Relaxed structures from a DFT study of Ru substituting for Cu at the (101)[010] symmetric tilt grain boundary in θ-CuAl2

They can include metastable forms and reference structures, such as a clean host or a free molecule. Learned potentials proposed many of the starting structures, and made any amorphous part.

A bicrystal and its third vector (Al112Cu55Ru), relaxed in r2SCAN:
168
Lattice="9.0021 -3.8423 -0.0047 6.0014 7.6847 0.0008 -0.0095 0.0102 26.5405" pbc="T T T"
Cu 6.036 -1.506 -0.004
Al 4.075 0.081 0.003
Al 10.077 0.084 -0.005
Al 1.003 0.952 0.001
Al 6.998 0.954 -0.002
Cu 3.038 2.335 0.002
Cu 9.036 2.336 0.003
Al 7.076 3.926 0.016
Al 13.078 3.926 -0.004
Al 4.004 4.798 0.002
Al 9.998 4.798 0
Cu 6.039 6.18 0
Al 8.058 -1.407 1.556
Al 5.064 2.439 1.562
Al 11.062 2.436 1.556
Al 8.057 6.274 1.569
Cu 8.965 -3.803 1.947
Cu 11.971 0.042 1.947
Cu 5.96 0.041 1.954
Cu 8.969 3.885 1.964
Al 2.096 1.578 2.362
Al 8.09 1.579 2.362
Al 5.096 5.421 2.363
Al 11.093 5.421 2.359
Al 3.964 0.076 3.497
Al 9.968 0.072 3.48
Al 6.963 3.923 3.497
Al 12.969 3.921 3.489
Cu 8.999 -2.258 3.792
Cu 5.992 1.587 3.804
Cu 12 1.588 3.793
Cu 9.002 5.425 3.817
Al 6.958 -0.766 4.156
Al 3.959 3.085 4.167
Al 9.962 3.073 4.172
Al 6.963 6.924 4.168
Al 2.039 1.585 5.348
Al 8.03 1.58 5.335
Al 5.046 5.439 5.363
Al 11.046 5.435 5.359
Cu 3.003 -0.751 5.693
Cu 9.002 -0.767 5.677
Cu 5.993 3.098 5.689
Cu 12.011 3.086 5.684
Al 8.036 -3.1 6.025
Al 11.051 0.738 6.004
Al 5.046 0.758 6.036
Al 8.041 4.592 6.054
Al 6.956 -0.763 7.203
Al 3.959 3.113 7.233
Al 9.974 3.075 7.192
Al 6.97 6.944 7.228
Cu 9.012 0.733 7.526
Cu 3.014 0.77 7.559
Cu 6.013 4.606 7.582
Cu 11.983 4.595 7.576
Al 3.964 -1.576 7.896
Al 9.968 -1.616 7.88
Al 6.962 2.24 7.864
Al 12.963 2.268 7.9
Al 8.022 -3.07 9.109
Al 11.062 0.729 9.063
Al 5.05 0.774 9.121
Al 8.05 4.598 9.103
Cu 6.005 -1.569 9.443
Cu 9.014 2.179 9.367
Cu 5.993 6.129 9.448
Cu 3.005 2.254 9.457
Al 8.026 -0.112 9.725
Al 2.048 -0.064 9.76
Al 5.033 3.762 9.764
Al 11.02 3.758 9.789
Al 3.9 -1.597 10.926
Al 9.91 -1.565 10.901
Al 6.947 2.275 10.899
Al 12.937 2.258 10.907
Cu 6.042 -0.032 11.315
Cu 3.027 3.807 11.313
Ru 8.995 3.778 11.295
Cu 6.065 7.643 11.324
Al 6.965 -2.4 11.712
Al 3.936 1.403 11.714
Al 9.923 1.431 11.701
Al 7.003 5.271 11.71
Al 10.871 3.768 13.096
Cu 8.959 -2.335 13.277
Al 4.996 -0.916 13.289
Al 10.985 -0.921 13.272
Al 7.92 -0.078 13.331
Cu 5.947 1.5 13.296
Cu 11.977 1.511 13.279
Al 7.979 2.911 13.299
Al 14.033 2.869 13.269
Al 4.926 3.759 13.305
Al 1.925 -0.05 13.365
Cu 8.963 5.402 13.371
Al 6.89 -2.449 14.814
Al 9.949 1.431 14.837
Al 3.934 1.423 14.863
Al 6.933 5.263 14.881
Cu 3.036 3.809 15.24
Cu 6.033 -0.032 15.254
Cu 9.027 3.805 15.268
Cu 5.998 7.664 15.253
Al 9.912 -1.566 15.633
Al 12.91 2.274 15.637
Al 3.905 -1.569 15.651
Al 6.912 2.273 15.651
Al 2.024 -0.057 16.775
Al 8.032 -0.067 16.781
Al 5.034 3.774 16.785
Al 11.034 3.77 16.789
Cu 5.993 -1.576 17.092
Cu 2.994 2.275 17.101
Cu 9.001 2.265 17.102
Cu 5.996 6.117 17.1
Al 11.039 0.776 17.45
Al 8.032 -3.059 17.454
Al 5.035 0.778 17.461
Al 8.035 4.617 17.48
Al 9.959 -1.572 18.649
Al 12.954 2.268 18.646
Al 3.959 -1.571 18.658
Al 6.952 2.266 18.656
Cu 2.989 0.769 18.978
Cu 8.991 0.769 18.98
Cu 5.986 4.616 18.985
Cu 11.994 4.612 18.979
Al 6.949 -0.733 19.32
Al 3.948 3.11 19.324
Al 9.953 3.108 19.327
Al 6.951 6.955 19.321
Al 8.026 -3.081 20.508
Al 5.025 0.76 20.511
Al 11.026 0.76 20.514
Al 8.025 4.602 20.511
Cu 2.983 -0.743 20.856
Cu 8.985 -0.743 20.853
Cu 5.982 3.1 20.859
Cu 11.986 3.099 20.855
Al 2.019 1.6 21.184
Al 8.019 1.599 21.186
Al 5.021 5.444 21.189
Al 11.023 5.444 21.185
Al 6.94 -0.75 22.373
Al 3.939 3.094 22.377
Al 9.941 3.091 22.373
Al 6.941 6.935 22.377
Cu 8.981 -2.245 22.734
Cu 5.978 1.597 22.742
Cu 11.981 1.599 22.738
Cu 8.978 5.439 22.74
Al 3.948 0.088 23.05
Al 9.948 0.09 23.048
Al 12.95 3.933 23.046
Al 6.946 3.931 23.051
Al 2.076 1.593 24.178
Al 8.076 1.59 24.177
Al 5.075 5.437 24.182
Al 11.077 5.434 24.177
Cu 8.947 -3.782 24.586
Cu 5.945 0.056 24.59
Cu 11.948 0.058 24.588
Cu 8.946 3.898 24.592
Al 8.044 -1.387 24.977
Al 5.045 2.454 24.984
Al 11.043 2.452 24.983
Al 8.04 6.293 24.982
